Relaxed structures from a DFT study of Se on Ir's site at the intrinsic stacking fault on (111) in Ir (Fm-3m)

They can include metastable forms and reference structures, such as a clean host or a free molecule. Learned potentials proposed many of the starting structures, and made any amorphous part.

A guest at one site (Ir131Se), relaxed in r2SCAN:
132
Lattice="8.1569 -4.7094 0 0 9.4187 0 0 0 24.4309" pbc="T T T"
Ir 5.437 -3.138 2.21
Ir 1.359 -0.785 2.21
Ir 4.081 -0.786 2.213
Ir 6.796 -0.784 2.21
Ir 0 1.57 2.21
Ir 2.719 1.57 2.21
Ir 5.439 1.571 2.21
Ir 1.359 3.927 2.213
Ir 4.08 3.925 2.21
Ir 6.795 3.923 2.213
Ir 0 6.277 2.21
Ir 2.718 6.277 2.21
Ir 6.799 -3.925 4.425
Ir 2.719 -1.568 4.425
Ir 5.442 -1.572 4.436
Ir 1.359 0.785 4.433
Ir 4.076 0.784 4.425
Ir 6.797 0.785 4.426
Ir 0.002 3.138 4.425
Ir 2.717 3.138 4.425
Ir 5.434 3.137 4.436
Ir 1.359 5.499 4.436
Ir 4.078 5.494 4.426
Ir 0 7.851 4.425
Ir 6.785 -2.348 6.637
Ir 4.091 2.362 6.637
Ir 1.359 7.05 6.637
Ir 0.001 0.001 6.654
Ir 2.718 0.001 6.654
Ir 5.436 0.003 6.651
Ir 8.156 -0.003 6.651
Ir 1.359 2.353 6.654
Ir 6.801 2.355 6.651
Ir 2.72 4.706 6.651
Ir 5.44 4.712 6.651
Ir 4.075 7.065 6.651
Ir 5.439 -3.138 8.86
Ir 8.148 -3.134 8.851
Ir 4.056 -0.772 8.874
Ir 6.796 -0.786 8.86
Ir 2.728 1.575 8.851
Ir 5.437 1.572 8.86
Ir 1.359 3.899 8.874
Ir 4.08 3.923 8.86
Ir 6.82 3.937 8.874
Ir 0.002 6.279 8.86
Ir 2.717 6.279 8.86
Ir 1.359 8.623 8.851
Ir 5.443 -1.573 11.083
Ir 8.142 -1.533 11.072
Ir 4.118 0.78 11.072
Ir 6.797 0.785 11.084
Ir 5.432 3.136 11.083
Ir 8.133 3.108 11.072
Ir 2.734 3.176 11.072
Ir 1.359 5.501 11.083
Ir 4.078 5.494 11.084
Ir 6.758 5.489 11.072
Ir 2.743 7.818 11.072
Se 1.359 0.785 11.4
Ir 8.106 -3.11 13.339
Ir 4.07 -0.78 13.325
Ir 6.798 -0.778 13.341
Ir 2.77 1.599 13.339
Ir 5.444 1.566 13.341
Ir 8.151 1.566 13.341
Ir 1.359 3.914 13.325
Ir 4.078 3.932 13.341
Ir 6.806 3.93 13.325
Ir 2.725 6.276 13.341
Ir 5.432 6.275 13.341
Ir 1.359 8.575 13.339
Ir 2.724 -1.568 15.557
Ir 5.44 -1.571 15.557
Ir 1.359 0.785 15.56
Ir 4.079 0.779 15.557
Ir 6.797 0.785 15.557
Ir 0.004 3.143 15.557
Ir 2.714 3.143 15.557
Ir 5.436 3.139 15.557
Ir 8.151 3.142 15.557
Ir 1.359 5.496 15.557
Ir 4.078 5.494 15.557
Ir 6.796 5.489 15.557
Ir 4.079 -2.355 17.768
Ir 6.797 -2.354 17.768
Ir 0 0 17.764
Ir 2.719 0 17.764
Ir 5.439 0 17.768
Ir 1.359 2.355 17.764
Ir 4.079 2.355 17.768
Ir 6.797 2.354 17.768
Ir -0.001 4.71 17.768
Ir 2.72 4.71 17.768
Ir 5.437 4.71 17.768
Ir 1.359 7.063 17.768
Ir 5.438 -3.139 19.988
Ir 1.359 -0.785 19.989
Ir 4.078 -0.785 19.989
Ir 6.797 -0.785 19.988
Ir 0 1.57 19.989
Ir 2.719 1.57 19.989
Ir 5.438 1.571 19.988
Ir 1.359 3.924 19.989
Ir 4.079 3.924 19.988
Ir 6.798 3.925 19.989
Ir 0.001 6.279 19.988
Ir 2.718 6.279 19.988
Ir 6.797 -3.925 22.205
Ir 2.72 -1.57 22.205
Ir 5.438 -1.57 22.208
Ir 1.359 0.785 22.205
Ir 4.079 0.784 22.205
Ir 6.797 0.785 22.204
Ir 0 3.14 22.205
Ir 2.719 3.14 22.205
Ir 5.438 3.14 22.208
Ir 1.359 5.494 22.208
Ir 4.078 5.494 22.204
Ir -0.001 7.849 22.205
Ir 4.078 -2.354 24.424
Ir 6.798 -2.355 24.424
Ir 0.002 0.001 24.422
Ir 2.717 0.001 24.422
Ir 5.437 0 24.424
Ir 1.359 2.353 24.422
Ir 4.078 2.355 24.424
Ir 6.798 2.355 24.424
Ir 0 4.709 24.424
Ir 2.719 4.709 24.424
Ir 5.438 4.71 24.424
Ir 1.359 7.064 24.424

A guest at one site (Ir131Se), relaxed in r2SCAN:
132
Lattice="8.1569 -4.7094 0 0 9.4187 0 0 0 24.4309" pbc="T T T"
Ir 5.438 -3.14 2.208
Ir 1.359 -0.784 2.203
Ir 4.079 -0.784 2.203
Ir 6.801 -0.787 2.216
Ir 0.001 1.569 2.203
Ir 2.719 1.57 2.21
Ir 5.437 1.569 2.203
Ir 1.36 3.924 2.203
Ir 4.078 3.924 2.203
Ir 6.794 3.923 2.216
Ir 0 6.279 2.208
Ir 2.719 6.283 2.216
Ir 6.799 -3.922 4.428
Ir 5.435 -1.57 4.428
Ir 8.149 -1.565 4.413
Ir 1.36 0.785 4.424
Ir 4.078 0.785 4.424
Ir 6.796 0.788 4.428
Ir 2.719 3.139 4.424
Ir 5.445 3.144 4.413
Ir 1.358 5.491 4.428
Ir 4.08 5.491 4.428
Ir 0.003 7.849 4.428
Ir 2.719 7.84 4.413
Ir 6.796 -2.353 6.648
Ir 2.719 -0.014 6.619
Ir 8.155 0 6.648
Ir 1.347 2.362 6.619
Ir 4.091 2.362 6.619
Ir 6.799 2.356 6.648
Ir 5.44 4.71 6.648
Ir 1.36 7.062 6.648
Ir 4.078 7.062 6.648
Ir 0.019 0.011 6.659
Ir 5.419 0.011 6.659
Ir 2.719 4.687 6.659
Ir 5.438 -3.14 8.867
Ir 8.132 -3.131 8.856
Ir 4.083 -0.811 8.856
Ir 6.794 -0.783 8.867
Ir 5.462 1.579 8.856
Ir 1.34 3.941 8.856
Ir 4.098 3.941 8.856
Ir 6.801 3.927 8.867
Ir 0 6.279 8.867
Ir 2.719 6.275 8.867
Ir 1.355 8.608 8.856
Se 2.719 1.57 9.203
Ir 6.791 -3.919 11.09
Ir 2.719 -1.557 11.079
Ir 5.436 -1.578 11.09
Ir 1.306 0.754 11.116
Ir 4.132 0.754 11.116
Ir 6.804 0.791 11.09
Ir 0.011 3.133 11.079
Ir 5.427 3.133 11.079
Ir 2.719 3.202 11.116
Ir 1.351 5.497 11.09
Ir 4.087 5.497 11.09
Ir 0.002 7.84 11.09
Ir 5.438 -3.14 13.338
Ir 8.152 -3.135 13.347
Ir 4.077 -0.792 13.347
Ir 6.796 -0.784 13.339
Ir 2.719 1.57 13.343
Ir 5.443 1.574 13.347
Ir 1.353 3.927 13.347
Ir 4.085 3.927 13.347
Ir 6.799 3.925 13.339
Ir 0 6.279 13.338
Ir 2.719 6.277 13.339
Ir 1.361 8.627 13.347
Ir 6.798 -3.922 15.552
Ir 5.436 -1.57 15.552
Ir 8.156 -1.569 15.558
Ir 1.36 0.785 15.552
Ir 4.078 0.785 15.552
Ir 6.797 0.787 15.552
Ir 2.719 3.139 15.552
Ir 5.439 3.14 15.558
Ir 1.358 5.493 15.552
Ir 4.08 5.493 15.552
Ir 0.002 7.849 15.552
Ir 2.719 7.848 15.558
Ir 4.079 -2.355 17.765
Ir 6.797 -2.355 17.765
Ir -0.001 0 17.765
Ir 2.719 0.001 17.766
Ir 5.439 0 17.765
Ir 1.36 2.354 17.766
Ir 4.078 2.354 17.766
Ir 6.798 2.354 17.765
Ir 0 4.71 17.765
Ir 2.719 4.71 17.765
Ir 5.438 4.71 17.765
Ir 1.359 7.064 17.765
Ir 5.438 -3.14 19.985
Ir 1.36 -0.785 19.986
Ir 4.078 -0.785 19.986
Ir 6.797 -0.785 19.988
Ir 0 1.57 19.986
Ir 2.719 1.57 19.988
Ir 5.438 1.57 19.986
Ir 1.359 3.924 19.986
Ir 4.079 3.924 19.986
Ir 6.798 3.925 19.988
Ir 0 6.279 19.985
Ir 2.719 6.279 19.988
Ir 6.798 -3.924 22.205
Ir 2.719 -1.57 22.204
Ir 5.437 -1.57 22.205
Ir 1.36 0.785 22.201
Ir 4.078 0.785 22.201
Ir 6.797 0.785 22.205
Ir 0 3.14 22.204
Ir 2.719 3.139 22.201
Ir 5.438 3.14 22.204
Ir 1.359 5.494 22.205
Ir 4.079 5.494 22.205
Ir 0.001 7.849 22.205
Ir 6.796 -2.354 24.421
Ir 0 0 24.422
Ir 2.719 0.001 24.42
Ir 5.438 0 24.422
Ir 8.155 0.001 24.421
Ir 1.36 2.354 24.42
Ir 4.078 2.354 24.42
Ir 6.799 2.356 24.421
Ir 2.719 4.71 24.422
Ir 5.439 4.71 24.421
Ir 1.36 7.062 24.421
Ir 4.078 7.062 24.421

A guest at one site (Ir131Se), relaxed in r2SCAN:
132
Lattice="8.1569 -4.7094 0 0 9.4187 0 0 0 24.4309" pbc="T T T"
Ir 5.428 -3.134 2.193
Ir 1.36 -0.785 2.205
Ir 4.077 -0.782 2.21
Ir 6.795 -0.788 2.21
Ir 0 1.57 2.205
Ir 2.728 1.575 2.193
Ir 5.441 1.569 2.21
Ir 1.362 3.922 2.21
Ir 4.08 3.928 2.21
Ir 6.797 3.924 2.205
Ir 0 6.268 2.193
Ir 2.716 6.279 2.21
Ir 6.785 -3.917 4.392
Ir 2.7 -1.559 4.436
Ir 5.436 -1.57 4.427
Ir 1.372 0.792 4.392
Ir 4.079 0.786 4.427
Ir 6.798 0.784 4.427
Ir 0 3.118 4.436
Ir 2.72 3.14 4.427
Ir 5.457 3.15 4.436
Ir 1.359 5.493 4.427
Ir 4.078 5.496 4.427
Ir 0 7.835 4.392
Ir 6.779 -2.333 6.646
Ir 2.747 0.005 6.646
Ir 6.788 2.328 6.646
Ir 1.378 2.376 6.646
Ir 5.41 4.715 6.646
Ir 1.369 7.037 6.646
Ir 4.074 -2.352 6.655
Ir 5.438 0 6.657
Ir 4.083 2.357 6.655
Ir 0 4.704 6.655
Ir 2.719 4.709 6.657
Se 0 0 6.895
Ir 5.444 -3.143 8.862
Ir 1.387 -0.801 8.908
Ir 4.083 -0.785 8.879
Ir 6.796 -0.781 8.879
Ir 0 1.601 8.908
Ir 2.713 1.566 8.862
Ir 5.435 1.566 8.879
Ir 1.361 3.928 8.879
Ir 4.074 3.924 8.879
Ir 6.77 3.909 8.908
Ir 0 6.286 8.862
Ir 2.721 6.276 8.879
Ir 6.795 -3.923 11.099
Ir 2.733 -1.578 11.114
Ir 5.44 -1.569 11.089
Ir 1.362 0.786 11.099
Ir 4.078 0.783 11.089
Ir 6.796 0.787 11.089
Ir 2.717 3.14 11.089
Ir 5.424 3.131 11.114
Ir 0 3.156 11.114
Ir 1.361 5.496 11.089
Ir 4.079 5.492 11.089
Ir 0 7.846 11.099
Ir 5.438 -3.14 13.337
Ir 1.361 -0.786 13.336
Ir 4.079 -0.784 13.341
Ir 6.797 -0.785 13.341
Ir 0 1.571 13.336
Ir 2.719 1.57 13.337
Ir 5.438 1.569 13.341
Ir 1.36 3.924 13.341
Ir 4.078 3.925 13.341
Ir 6.796 3.924 13.336
Ir 0 6.279 13.337
Ir 2.719 6.279 13.341
Ir 6.798 -3.925 15.55
Ir 5.438 -1.57 15.549
Ir 1.359 0.784 15.55
Ir 4.078 0.785 15.549
Ir 6.797 0.785 15.549
Ir 2.718 3.139 15.549
Ir 1.36 5.495 15.549
Ir 4.079 5.494 15.549
Ir 0 7.85 15.55
Ir 2.72 -1.571 15.552
Ir 0 3.141 15.552
Ir 5.436 3.139 15.552
Ir 4.078 -2.354 17.765
Ir 6.798 -2.355 17.763
Ir 0 0 17.762
Ir 2.718 0 17.763
Ir 5.438 0 17.76
Ir 1.359 2.354 17.763
Ir 4.079 2.355 17.765
Ir 6.798 2.355 17.763
Ir 0 4.709 17.765
Ir 2.719 4.709 17.76
Ir 5.439 4.709 17.763
Ir 1.359 7.065 17.763
Ir 5.438 -3.14 19.984
Ir 1.359 -0.784 19.982
Ir 4.079 -0.784 19.985
Ir 6.797 -0.785 19.985
Ir 0 1.569 19.982
Ir 2.719 1.57 19.984
Ir 5.438 1.569 19.985
Ir 1.36 3.925 19.985
Ir 4.078 3.925 19.985
Ir 6.798 3.925 19.982
Ir 0 6.279 19.984
Ir 2.719 6.278 19.985
Ir 6.798 -3.925 22.201
Ir 2.719 -1.57 22.202
Ir 5.436 -1.569 22.201
Ir 1.359 0.785 22.201
Ir 4.08 0.786 22.201
Ir 6.798 0.783 22.201
Ir 0 3.139 22.202
Ir 2.721 3.14 22.201
Ir 5.438 3.14 22.202
Ir 1.359 5.492 22.201
Ir 4.077 5.495 22.201
Ir 0 7.85 22.201
Ir 4.081 -2.356 24.427
Ir 6.799 -2.355 24.415
Ir 0 0 24.421
Ir 2.718 -0.001 24.415
Ir 5.438 0 24.419
Ir 1.358 2.354 24.415
Ir 4.076 2.353 24.427
Ir 6.797 2.356 24.415
Ir 0 4.712 24.427
Ir 2.719 4.709 24.419
Ir 5.439 4.709 24.415
Ir 1.36 7.065 24.415

A guest at one site (Ir131Se), relaxed in r2SCAN:
132
Lattice="8.1569 -4.7094 0 0 9.4187 0 0 0 24.4309" pbc="T T T"
Ir 0.02 0.011 -0.002
Ir 5.418 0.011 -0.002
Ir 2.719 4.686 -0.002
Ir 5.438 -3.14 2.214
Ir 8.129 -3.134 2.203
Ir 4.087 -0.811 2.203
Ir 6.793 -0.783 2.212
Ir 5.465 1.575 2.203
Ir 1.341 3.945 2.203
Ir 4.097 3.945 2.203
Ir 6.801 3.927 2.212
Ir 0 6.279 2.214
Ir 2.719 6.275 2.212
Ir 1.351 8.607 2.203
Se 2.719 1.57 2.441
Ir 2.719 -1.562 4.423
Ir 5.44 -1.573 4.441
Ir 6.802 0.785 4.441
Ir 0.006 3.136 4.423
Ir 5.432 3.136 4.423
Ir 8.155 3.136 4.441
Ir 1.357 5.498 4.441
Ir 4.08 5.498 4.441
Ir 6.793 5.494 4.441
Ir 1.331 0.769 4.469
Ir 4.107 0.769 4.469
Ir 2.719 3.172 4.469
Ir 4.079 -2.352 6.661
Ir 6.799 -2.357 6.661
Ir 2.719 -0.003 6.669
Ir 5.45 -0.007 6.683
Ir 1.357 2.356 6.669
Ir 4.081 2.356 6.669
Ir 6.796 2.353 6.661
Ir 0.002 4.709 6.661
Ir 2.719 4.724 6.683
Ir 5.435 4.709 6.661
Ir 8.145 4.702 6.683
Ir 1.358 7.066 6.661
Ir 5.438 -3.14 8.879
Ir 1.361 -0.784 8.88
Ir 4.077 -0.784 8.88
Ir 6.8 -0.786 8.877
Ir 0.001 1.571 8.88
Ir 2.719 1.57 8.877
Ir 5.437 1.571 8.88
Ir 1.359 3.923 8.88
Ir 4.079 3.923 8.88
Ir 6.795 3.923 8.877
Ir 0 6.279 8.879
Ir 2.719 6.282 8.877
Ir 2.719 -1.57 11.089
Ir 5.44 -1.571 11.091
Ir 1.361 0.786 11.09
Ir 4.077 0.786 11.09
Ir 6.799 0.784 11.091
Ir 0 3.14 11.089
Ir 2.719 3.138 11.09
Ir 5.438 3.14 11.089
Ir 8.155 3.139 11.091
Ir 1.36 5.496 11.091
Ir 4.078 5.496 11.091
Ir 6.796 5.493 11.091
Ir 5.438 -3.14 13.333
Ir 8.155 -3.139 13.332
Ir 4.079 -0.786 13.332
Ir 6.797 -0.784 13.337
Ir 2.719 1.57 13.332
Ir 5.439 1.57 13.332
Ir 1.359 3.926 13.332
Ir 4.079 3.926 13.332
Ir 6.798 3.925 13.337
Ir 0 6.279 13.333
Ir 2.719 6.278 13.337
Ir 1.359 8.633 13.332
Ir 6.798 -3.924 15.547
Ir 2.719 -1.57 15.545
Ir 5.438 -1.57 15.547
Ir 1.361 0.786 15.542
Ir 4.077 0.786 15.542
Ir 6.797 0.785 15.547
Ir 0 3.14 15.545
Ir 2.719 3.138 15.542
Ir 5.438 3.14 15.545
Ir 1.359 5.494 15.547
Ir 4.079 5.494 15.547
Ir 0 7.849 15.547
Ir 6.796 -2.354 17.757
Ir 0 0 17.759
Ir 2.719 0 17.756
Ir 5.438 0 17.759
Ir 8.155 0 17.757
Ir 1.359 2.355 17.756
Ir 4.078 2.355 17.756
Ir 6.798 2.356 17.757
Ir 2.719 4.709 17.759
Ir 5.439 4.71 17.757
Ir 1.36 7.063 17.757
Ir 4.078 7.063 17.757
Ir 5.438 -3.14 19.98
Ir 1.36 -0.784 19.975
Ir 4.078 -0.784 19.975
Ir 6.8 -0.786 19.988
Ir 0.001 1.569 19.975
Ir 2.719 1.57 19.982
Ir 5.437 1.569 19.975
Ir 1.36 3.924 19.975
Ir 4.078 3.924 19.975
Ir 6.795 3.923 19.988
Ir 0 6.279 19.98
Ir 2.719 6.282 19.988
Ir 6.799 -3.921 22.201
Ir 5.434 -1.57 22.201
Ir 8.148 -1.565 22.184
Ir 1.359 0.785 22.197
Ir 4.079 0.785 22.197
Ir 6.795 0.788 22.201
Ir 2.719 3.14 22.197
Ir 5.447 3.145 22.184
Ir 1.358 5.491 22.201
Ir 4.08 5.491 22.201
Ir 0.004 7.849 22.201
Ir 2.719 7.839 22.184
Ir 6.796 -2.354 24.418
Ir 2.719 -0.015 24.386
Ir 8.156 0.001 24.418
Ir 1.347 2.362 24.386
Ir 4.091 2.362 24.386
Ir 6.799 2.355 24.418
Ir 5.439 4.71 24.418
Ir 1.359 7.063 24.418
Ir 4.078 7.063 24.418

A guest at one site (Ir131Se), relaxed in r2SCAN:
132
Lattice="8.1569 -4.7094 0 0 9.4187 0 0 0 24.4309" pbc="T T T"
Ir 5.451 -3.147 2.208
Ir 4.081 -0.786 2.221
Ir 6.797 -0.782 2.221
Ir 2.705 1.562 2.208
Ir 5.436 1.568 2.221
Ir 1.36 3.927 2.221
Ir 4.076 3.923 2.221
Ir 0 6.295 2.208
Ir 2.721 6.277 2.221
Ir 1.377 -0.795 2.251
Ir 0 1.59 2.251
Ir 6.78 3.914 2.251
Ir 6.796 -3.924 4.443
Ir 5.441 -1.57 4.437
Ir 1.361 0.786 4.443
Ir 4.077 0.782 4.437
Ir 6.796 0.788 4.437
Ir 2.716 3.139 4.437
Ir 1.361 5.497 4.437
Ir 4.08 5.492 4.437
Ir 0 7.847 4.443
Ir 2.728 -1.575 4.456
Ir 5.428 3.134 4.456
Ir 0 3.151 4.456
Ir 4.076 -2.353 6.657
Ir 6.797 -2.355 6.667
Ir 0 0 6.662
Ir 2.718 0 6.667
Ir 5.438 0 6.664
Ir 1.359 2.354 6.667
Ir 4.08 2.356 6.657
Ir 6.798 2.355 6.667
Ir 0 4.707 6.657
Ir 2.719 4.709 6.664
Ir 5.438 4.71 6.667
Ir 1.359 7.064 6.667
Ir 5.437 -3.139 8.874
Ir 1.359 -0.785 8.878
Ir 4.079 -0.786 8.877
Ir 6.798 -0.784 8.877
Ir 0 1.569 8.878
Ir 2.72 1.57 8.874
Ir 5.437 1.569 8.877
Ir 1.359 3.926 8.877
Ir 4.077 3.924 8.877
Ir 6.798 3.925 8.878
Ir 0 6.278 8.874
Ir 2.72 6.279 8.877
Ir 6.798 -3.925 11.089
Ir 2.718 -1.569 11.089
Ir 5.438 -1.57 11.088
Ir 1.359 0.784 11.089
Ir 4.078 0.785 11.088
Ir 6.797 0.785 11.088
Ir 0 3.139 11.089
Ir 2.719 3.14 11.088
Ir 5.438 3.14 11.089
Ir 1.36 5.494 11.088
Ir 4.079 5.494 11.088
Ir 0 7.85 11.089
Ir 5.438 -3.14 13.332
Ir 1.359 -0.784 13.332
Ir 4.078 -0.785 13.333
Ir 6.797 -0.785 13.333
Ir 0 1.569 13.332
Ir 2.718 1.569 13.332
Ir 5.438 1.57 13.333
Ir 1.36 3.924 13.333
Ir 4.079 3.925 13.333
Ir 6.798 3.925 13.332
Ir 0 6.28 13.332
Ir 2.719 6.279 13.333
Ir 6.798 -3.925 15.543
Ir 2.72 -1.57 15.547
Ir 5.437 -1.569 15.544
Ir 1.359 0.785 15.543
Ir 4.079 0.786 15.544
Ir 6.798 0.784 15.544
Ir 0 3.14 15.547
Ir 2.72 3.14 15.544
Ir 5.437 3.139 15.547
Ir 1.359 5.493 15.544
Ir 4.077 5.495 15.544
Ir 0 7.849 15.543
Ir 4.08 -2.356 17.764
Ir 6.798 -2.355 17.754
Ir 0 0 17.759
Ir 2.718 0 17.754
Ir 5.438 0 17.757
Ir 1.359 2.354 17.754
Ir 4.076 2.353 17.764
Ir 6.797 2.355 17.754
Ir 0 4.712 17.764
Ir 2.719 4.709 17.757
Ir 5.438 4.709 17.754
Ir 1.359 7.065 17.754
Ir 5.428 -3.134 19.965
Ir 1.361 -0.786 19.978
Ir 4.077 -0.782 19.984
Ir 6.796 -0.788 19.984
Ir 0 1.572 19.978
Ir 2.728 1.575 19.965
Ir 5.441 1.57 19.984
Ir 1.361 3.922 19.984
Ir 4.08 3.927 19.984
Ir 6.796 3.924 19.978
Ir 0 6.268 19.965
Ir 2.716 6.279 19.984
Ir 6.78 -3.914 22.17
Ir 2.705 -1.562 22.214
Ir 5.436 -1.568 22.2
Ir 1.377 0.795 22.17
Ir 4.081 0.786 22.2
Ir 6.797 0.782 22.2
Ir 0 3.124 22.214
Ir 2.721 3.141 22.2
Ir 5.451 3.147 22.214
Ir 1.36 5.491 22.2
Ir 4.076 5.495 22.2
Ir 0 7.829 22.17
Ir 4.078 -2.355 24.426
Ir 6.784 -2.332 24.426
Se 0 0 24.426
Ir 2.745 0 24.426
Ir 5.438 0 24.426
Ir 6.784 2.332 24.426
Ir 1.373 2.377 24.426
Ir 4.078 2.355 24.426
Ir 0 4.709 24.426
Ir 2.719 4.709 24.426
Ir 5.412 4.709 24.426
Ir 1.373 7.041 24.426
